Relaxed structures: ScVB4

The outermost plane of Sc on both faces of a (11-20) film of ScVB4 was replaced by Ti, Y or Lu. The film has 30 atoms in its cell. They relaxed, at the in-plane lattice that an earlier step gave it.

A (11-20) film of ScVB4, about 8 Å thick, relaxed in PBEsol:
30
Lattice="6.5405 0 0 0 5.2323 0 0 0 19.0418" pbc="T T F"
Sc 0 2.616 6.327
B 2.121 0.851 6.486
B 4.42 0.851 6.486
B 2.121 4.382 6.486
B 4.42 4.382 6.486
V 3.27 2.616 6.706
Sc 0 0 7.894
B 1.742 1.738 7.986
B 4.799 1.738 7.986
B 1.742 3.494 7.986
B 4.799 3.494 7.986
V 3.27 0 8.176
B 1.699 0.877 9.521
B 4.841 0.877 9.521
Sc 0 2.616 9.521
V 3.27 2.616 9.521
B 1.699 4.355 9.521
B 4.841 4.355 9.521
V 3.27 0 10.866
Sc 0 0 11.148
B 1.742 1.738 11.056
B 4.799 1.738 11.056
B 1.742 3.494 11.056
B 4.799 3.494 11.056
V 3.27 2.616 12.336
B 2.121 0.851 12.556
B 4.42 0.851 12.556
B 2.121 4.382 12.556
B 4.42 4.382 12.556
Sc 0 2.616 12.715

A (11-20) film of ScVB4, about 8 Å thick, with Ti for the outermost Sc, relaxed in PBEsol:
30
Lattice="6.5405 0 0 0 5.2323 0 0 0 19.3893" pbc="T T F"
B 1.85 0.863 6.689
B 4.691 0.863 6.689
Ti 0 2.616 6.709
B 1.85 4.369 6.689
B 4.691 4.369 6.689
V 3.27 2.616 6.824
Sc 0 0 8.083
V 3.27 0 8.204
B 1.735 1.75 8.169
B 4.805 1.75 8.169
B 1.735 3.482 8.169
B 4.805 3.482 8.169
B 1.749 0.874 9.695
B 4.792 0.874 9.695
Sc 0 2.616 9.695
V 3.27 2.616 9.695
B 1.749 4.359 9.695
B 4.792 4.359 9.695
V 3.27 0 11.185
B 1.735 1.75 11.22
B 4.805 1.75 11.22
B 1.735 3.482 11.22
B 4.805 3.482 11.22
Sc 0 0 11.307
V 3.27 2.616 12.566
B 1.85 0.863 12.7
B 4.691 0.863 12.7
Ti 0 2.616 12.68
B 1.85 4.369 12.7
B 4.691 4.369 12.7

A (11-20) film of ScVB4, about 8 Å thick, with Y for the outermost Sc, relaxed in PBEsol:
30
Lattice="6.5405 0 0 0 5.2323 0 0 0 19.3893" pbc="T T F"
Y 0 2.616 6.293
B 2.167 0.85 6.653
B 4.373 0.85 6.653
B 2.167 4.383 6.653
B 4.373 4.383 6.653
V 3.27 2.616 6.899
Sc 0 0 8.088
B 1.746 1.735 8.162
B 4.794 1.735 8.162
B 1.746 3.498 8.162
B 4.794 3.498 8.162
V 3.27 0 8.356
B 1.693 0.877 9.695
B 4.847 0.877 9.695
Sc 0 2.616 9.695
V 3.27 2.616 9.695
B 1.693 4.355 9.695
B 4.847 4.355 9.695
V 3.27 0 11.033
B 1.746 1.735 11.227
B 4.794 1.735 11.227
B 1.746 3.498 11.227
B 4.794 3.498 11.227
Sc 0 0 11.301
V 3.27 2.616 12.49
B 2.167 0.85 12.736
B 4.373 0.85 12.736
B 2.167 4.383 12.736
B 4.373 4.383 12.736
Y 0 2.616 13.097

A (11-20) film of ScVB4, about 8 Å thick, with Lu for the outermost Sc, relaxed in PBEsol:
30
Lattice="6.5405 0 0 0 5.2323 0 0 0 19.3893" pbc="T T F"
Lu 0 2.616 6.377
B 2.09 0.853 6.661
B 4.45 0.853 6.661
B 2.09 4.38 6.661
B 4.45 4.38 6.661
V 3.27 2.616 6.875
Sc 0 0 8.087
B 1.745 1.738 8.163
B 4.795 1.738 8.163
B 1.745 3.495 8.163
B 4.795 3.495 8.163
V 3.27 0 8.329
B 1.705 0.876 9.695
B 4.836 0.876 9.695
Sc 0 2.616 9.695
V 3.27 2.616 9.695
B 1.705 4.357 9.695
B 4.836 4.357 9.695
V 3.27 0 11.06
B 1.745 1.738 11.226
B 4.795 1.738 11.226
B 1.745 3.495 11.226
B 4.795 3.495 11.226
Sc 0 0 11.302
V 3.27 2.616 12.514
B 2.09 0.853 12.728
B 4.45 0.853 12.728
B 2.09 4.38 12.728
B 4.45 4.38 12.728
Lu 0 2.616 13.013
